Relaxed structures from a DFT study of WF6 adsorbed on α-cristobalite SiO2(101) with 4.9 F per nm²

They can include metastable forms and reference structures, such as a clean host or a free molecule. Learned potentials proposed many of the starting structures, and made any amorphous part.

A slab (F14H8O56Si32W), relaxed in r2SCAN+rVV10 with the first 40 atoms held:
111
Lattice="12.8567 0 0 -2.0524 12.6918 0 0 0 29" pbc="T T F"
H 7.08 2.814 5
H 3.353 5.987 5
H -0.375 9.16 5
H 8.755 12.333 5
H 1.73 0.184 5.474
H 10.859 3.357 5.474
H 7.132 6.53 5.474
H 3.405 9.703 5.474
O 5.86 1.102 6.332
O 2.133 4.275 6.332
O 11.262 7.448 6.332
O 7.535 10.621 6.332
Si 6.589 2.542 6.355
Si 2.862 5.715 6.355
Si -0.866 8.888 6.355
Si 8.264 12.061 6.355
Si 2.254 0.294 6.843
O 9.267 0.518 6.773
Si 11.383 3.467 6.843
O 5.539 3.691 6.773
Si 7.656 6.64 6.843
O 1.812 6.864 6.773
Si 3.929 9.813 6.843
O 10.941 10.037 6.773
O 0 2.816 6.898
O 9.129 5.989 6.898
O 5.402 9.162 6.898
O 1.675 12.335 6.898
Si 5.232 0.017 7.345
O 2.383 1.84 7.29
Si 1.505 3.19 7.345
O 11.512 5.013 7.29
Si 10.634 6.363 7.345
O 7.785 8.186 7.29
Si 6.907 9.536 7.345
O 4.058 11.358 7.29
O 7.806 2.577 7.414
O 4.078 5.75 7.414
O 0.351 8.923 7.414
O 9.48 12.096 7.414
Si 9.104 1.718 7.846
Si 5.376 4.891 7.845
Si 1.649 8.065 7.845
Si 10.777 11.238 7.845
O 10.408 2.673 7.866
O 6.68 5.847 7.866
O 2.954 9.019 7.866
O -0.774 12.191 7.866
O 5.264 0.641 8.835
O 1.534 3.822 8.833
O 10.666 6.994 8.832
O 6.942 10.169 8.832
O 8.906 1.122 9.332
O 5.18 4.295 9.33
O 1.449 7.471 9.33
O 10.565 10.646 9.329
Si 4.734 0.348 10.331
O 0.28 2.069 10.301
Si 0.997 3.517 10.324
O 9.402 5.259 10.316
Si 10.133 6.7 10.326
O 5.691 8.434 10.321
Si 6.411 9.879 10.326
O 1.971 11.59 10.334
Si 9.531 1.263 10.817
O 3.675 1.488 10.756
Si 5.801 4.433 10.818
O -0.072 4.641 10.765
O 3.559 6.96 10.848
Si 2.077 7.597 10.815
O 9.08 7.841 10.759
O -0.175 10.134 10.821
Si -1.651 10.779 10.808
O 5.356 11.02 10.756
O 11.004 0.607 10.866
O 7.275 3.779 10.87
O 9.671 2.813 11.246
O 5.944 5.983 11.249
Si 12.51 0.972 11.299
Si 8.78 4.15 11.304
Si 5.059 7.323 11.3
O 2.199 9.141 11.271
Si 1.318 10.484 11.306
O -1.513 12.324 11.254
O 5.96 0.407 11.378
O 2.22 3.562 11.375
O 11.363 6.74 11.37
O 7.638 9.928 11.373
O 8.563 0.477 11.834
Si 3.519 2.711 11.8
O 4.826 3.646 11.827
Si -0.205 5.876 11.798
O 1.129 6.77 11.814
Si 8.929 9.066 11.8
O 10.246 9.986 11.829
Si 5.2 12.239 11.804
F 12.535 1.557 12.758
F 8.805 4.722 12.768
F 5.069 7.892 12.766
F 1.309 11.062 12.769
F 3.306 2.145 13.245
F 8.709 8.504 13.246
F 4.982 11.668 13.246
F -0.425 5.336 13.254
F -0.318 8.708 13.424
F 10.85 7.332 14.82
F 10.804 9.937 14.912
W -0.784 8.642 15.216
F 0.51 7.366 15.481
F 0.45 9.952 15.576
F -1.255 8.565 16.985

A slab (F14H8O56Si32W), relaxed in r2SCAN+rVV10 with the first 40 atoms held:
111
Lattice="12.8567 0 0 -2.0524 12.6918 0 0 0 29" pbc="T T F"
H 7.08 2.814 5
H 3.353 5.987 5
H -0.375 9.16 5
H 8.755 12.333 5
H 1.73 0.184 5.474
H 10.859 3.357 5.474
H 7.132 6.53 5.474
H 3.405 9.703 5.474
O 5.86 1.102 6.332
O 2.133 4.275 6.332
O 11.262 7.448 6.332
O 7.535 10.621 6.332
Si 6.589 2.542 6.355
Si 2.862 5.715 6.355
Si -0.866 8.888 6.355
Si 8.264 12.061 6.355
Si 2.254 0.294 6.843
O 9.267 0.518 6.773
Si 11.383 3.467 6.843
O 5.539 3.691 6.773
Si 7.656 6.64 6.843
O 1.812 6.864 6.773
Si 3.929 9.813 6.843
O 10.941 10.037 6.773
O 0 2.816 6.898
O 9.129 5.989 6.898
O 5.402 9.162 6.898
O 1.675 12.335 6.898
Si 5.232 0.017 7.345
O 2.383 1.84 7.29
Si 1.505 3.19 7.345
O 11.512 5.013 7.29
Si 10.634 6.363 7.345
O 7.785 8.186 7.29
Si 6.907 9.536 7.345
O 4.058 11.358 7.29
O 7.806 2.577 7.414
O 4.078 5.75 7.414
O 0.351 8.923 7.414
O 9.48 12.096 7.414
Si 9.104 1.718 7.845
Si 5.376 4.891 7.844
Si 1.649 8.063 7.847
Si 10.778 11.238 7.845
O 10.408 2.673 7.866
O 6.68 5.846 7.865
O 2.952 9.019 7.865
O -0.775 12.193 7.865
O 5.256 0.646 8.835
O 1.544 3.818 8.832
O 10.663 6.995 8.832
O 6.943 10.175 8.829
O 8.901 1.127 9.331
O 5.172 4.297 9.329
O 1.45 7.467 9.333
O 10.577 10.645 9.331
Si 4.698 0.383 10.325
O 0.23 2.124 10.322
Si 0.981 3.556 10.319
O 9.366 5.288 10.32
Si 10.106 6.724 10.321
O 5.628 8.46 10.28
Si 6.374 9.894 10.312
O 1.888 11.647 10.326
O 3.664 1.55 10.737
O -0.06 4.726 10.704
O 9.062 7.884 10.728
O 5.33 11.053 10.721
Si 9.507 1.282 10.822
Si 5.783 4.458 10.818
Si 2.054 7.634 10.825
Si -1.679 10.805 10.824
O 10.978 0.624 10.894
O 7.252 3.796 10.889
O 3.525 6.978 10.907
O -0.212 10.14 10.908
O 9.651 2.836 11.238
O 5.932 6.015 11.219
O 2.196 9.192 11.219
O -1.529 12.361 11.232
Si 12.486 1.003 11.31
Si 8.76 4.171 11.309
Si 5.042 7.35 11.289
Si 1.298 10.521 11.315
O 5.914 0.411 11.386
O 2.187 3.598 11.389
O 11.32 6.768 11.383
O 7.577 9.922 11.387
O 8.521 0.507 11.83
Si 3.497 2.755 11.801
O 4.8 3.695 11.836
Si -0.231 5.914 11.784
O 1.066 6.865 11.841
Si 8.891 9.085 11.794
O 10.183 10.042 11.832
Si 5.168 12.253 11.79
F 5.129 7.939 12.745
F 12.526 1.565 12.777
F 8.795 4.737 12.775
F 1.347 11.074 12.785
F 3.29 2.168 13.238
F -0.448 5.292 13.204
F 8.692 8.492 13.23
F 4.965 11.657 13.224
F 3.315 5.801 13.798
F 2.698 8.29 14.135
F 1.163 6.467 15.138
W 2.951 6.861 15.27
F 4.734 7.258 15.438
F 3.172 5.4 16.359
F 2.597 7.932 16.717

A slab (F14H8O56Si32W), relaxed in r2SCAN+rVV10 with the first 40 atoms held:
111
Lattice="12.8567 0 0 -2.0524 12.6918 0 0 0 29" pbc="T T F"
H 7.08 2.814 5
H 3.353 5.987 5
H -0.375 9.16 5
H 8.755 12.333 5
H 1.73 0.184 5.474
H 10.859 3.357 5.474
H 7.132 6.53 5.474
H 3.405 9.703 5.474
O 5.86 1.102 6.332
O 2.133 4.275 6.332
O 11.262 7.448 6.332
O 7.535 10.621 6.332
Si 6.589 2.542 6.355
Si 2.862 5.715 6.355
Si -0.866 8.888 6.355
Si 8.264 12.061 6.355
Si 2.254 0.294 6.843
O 9.267 0.518 6.773
Si 11.383 3.467 6.843
O 5.539 3.691 6.773
Si 7.656 6.64 6.843
O 1.812 6.864 6.773
Si 3.929 9.813 6.843
O 10.941 10.037 6.773
O 0 2.816 6.898
O 9.129 5.989 6.898
O 5.402 9.162 6.898
O 1.675 12.335 6.898
Si 5.232 0.017 7.345
O 2.383 1.84 7.29
Si 1.505 3.19 7.345
O 11.512 5.013 7.29
Si 10.634 6.363 7.345
O 7.785 8.186 7.29
Si 6.907 9.536 7.345
O 4.058 11.358 7.29
O 7.806 2.577 7.414
O 4.078 5.75 7.414
O 0.351 8.923 7.414
O 9.48 12.096 7.414
Si 9.104 1.717 7.846
Si 5.376 4.892 7.845
Si 1.649 8.065 7.845
Si 10.778 11.237 7.845
O 10.407 2.674 7.865
O 6.68 5.847 7.865
O 2.953 9.019 7.865
O -0.775 12.192 7.865
O 5.261 0.646 8.833
O 1.537 3.824 8.831
O 10.659 6.994 8.834
O 6.944 10.163 8.832
O 8.908 1.116 9.329
O 5.175 4.299 9.331
O 1.447 7.473 9.331
O 10.575 10.642 9.329
Si 4.695 0.387 10.321
O 0.208 2.132 10.302
Si 0.965 3.56 10.316
O 9.326 5.321 10.328
Si 10.093 6.742 10.323
O 5.615 8.487 10.33
Si 6.375 9.913 10.319
O 1.889 11.649 10.322
O 3.659 1.557 10.717
O -0.071 4.729 10.714
O 9.066 7.919 10.724
O 5.343 11.094 10.695
Si 9.504 1.298 10.823
Si 5.772 4.468 10.825
Si 2.048 7.637 10.823
Si -1.677 10.812 10.82
O 10.971 0.634 10.922
O 7.238 3.801 10.916
O 3.516 6.975 10.905
O -0.211 10.144 10.902
O 9.653 2.861 11.194
O 5.923 6.026 11.223
O 2.195 9.194 11.228
O -1.524 12.371 11.209
Si 12.488 1.009 11.302
Si 8.75 4.184 11.312
Si 5.026 7.357 11.314
Si 1.298 10.525 11.312
O 5.901 0.423 11.392
O 2.168 3.587 11.39
O 11.305 6.767 11.389
O 7.578 9.953 11.393
O 8.503 0.55 11.84
Si 3.484 2.751 11.791
O 4.773 3.711 11.835
Si -0.241 5.922 11.789
O 1.055 6.874 11.835
Si 8.891 9.114 11.799
O 10.188 10.063 11.841
Si 5.165 12.274 11.783
F 12.577 1.573 12.768
F 8.809 4.726 12.786
F 5.072 7.909 12.785
F 1.343 11.085 12.779
F 3.287 2.148 13.223
F -0.442 5.317 13.22
F 8.688 8.513 13.231
F 4.966 11.64 13.201
F 8.506 12.277 13.881
F 10.132 2.134 14.065
F 8.402 0.505 15.069
W 10.211 0.748 15.276
F 12.012 1.004 15.509
F 8.196 12.025 16.445
F 9.891 1.916 16.654

A slab (F14H8O56Si32W), relaxed in r2SCAN+rVV10 with the first 40 atoms held:
111
Lattice="12.8567 0 0 -2.0524 12.6918 0 0 0 29" pbc="T T F"
H 7.08 2.814 5
H 3.353 5.987 5
H -0.375 9.16 5
H 8.755 12.333 5
H 1.73 0.184 5.474
H 10.859 3.357 5.474
H 7.132 6.53 5.474
H 3.405 9.703 5.474
O 5.86 1.102 6.332
O 2.133 4.275 6.332
O 11.262 7.448 6.332
O 7.535 10.621 6.332
Si 6.589 2.542 6.355
Si 2.862 5.715 6.355
Si -0.866 8.888 6.355
Si 8.264 12.061 6.355
Si 2.254 0.294 6.843
O 9.267 0.518 6.773
Si 11.383 3.467 6.843
O 5.539 3.691 6.773
Si 7.656 6.64 6.843
O 1.812 6.864 6.773
Si 3.929 9.813 6.843
O 10.941 10.037 6.773
O 0 2.816 6.898
O 9.129 5.989 6.898
O 5.402 9.162 6.898
O 1.675 12.335 6.898
Si 5.232 0.017 7.345
O 2.383 1.84 7.29
Si 1.505 3.19 7.345
O 11.512 5.013 7.29
Si 10.634 6.363 7.345
O 7.785 8.186 7.29
Si 6.907 9.536 7.345
O 4.058 11.358 7.29
O 7.806 2.577 7.414
O 4.078 5.75 7.414
O 0.351 8.923 7.414
O 9.48 12.096 7.414
Si 9.103 1.718 7.846
Si 5.376 4.891 7.846
Si 1.649 8.064 7.845
Si 10.778 11.237 7.845
O 10.408 2.672 7.866
O 6.68 5.847 7.865
O 2.953 9.019 7.866
O -0.775 12.192 7.866
O 5.266 0.647 8.833
O 1.538 3.822 8.832
O 10.663 6.994 8.833
O 6.934 10.168 8.831
O 8.896 1.127 9.331
O 5.177 4.297 9.332
O 1.45 7.47 9.331
O 10.58 10.639 9.33
Si 4.723 0.37 10.326
O 0.256 2.101 10.311
Si 0.99 3.54 10.322
O 9.38 5.275 10.318
Si 10.116 6.713 10.325
O 5.663 8.454 10.333
Si 6.396 9.893 10.326
O 1.939 11.622 10.324
O 3.672 1.521 10.74
O -0.059 4.692 10.739
O 9.066 7.862 10.745
O 5.348 11.044 10.746
Si 9.518 1.275 10.817
Si 5.791 4.446 10.821
Si 2.067 7.619 10.819
Si -1.657 10.788 10.816
O 10.989 0.618 10.861
O 7.263 3.787 10.884
O 3.54 6.962 10.877
O -0.181 10.14 10.876
O 9.664 2.827 11.239
O 5.937 5.999 11.24
O 2.212 9.17 11.242
O -1.527 12.342 11.233
Si 12.493 0.986 11.294
Si 8.77 4.161 11.307
Si 5.045 7.334 11.311
Si 1.324 10.508 11.31
O 5.94 0.416 11.383
O 2.205 3.58 11.382
O 11.336 6.754 11.379
O 7.625 9.945 11.37
O 8.544 0.501 11.838
Si 3.508 2.73 11.798
O 4.811 3.671 11.834
Si -0.219 5.903 11.796
O 1.087 6.84 11.831
Si 8.913 9.08 11.796
O 10.237 9.992 11.831
Si 5.188 12.254 11.803
F 12.518 1.564 12.758
F 8.802 4.729 12.772
F 5.069 7.893 12.78
F 1.354 11.069 12.777
F 3.295 2.147 13.236
F -0.429 5.321 13.235
F 8.679 8.508 13.235
F 4.974 11.674 13.242
F 9.101 11.823 13.786
F -1.201 12.036 14.191
F 10.43 9.919 14.999
W 10.199 11.722 15.272
F 12.034 0.83 15.548
F 8.728 11.367 16.31
F -1.568 11.64 16.745
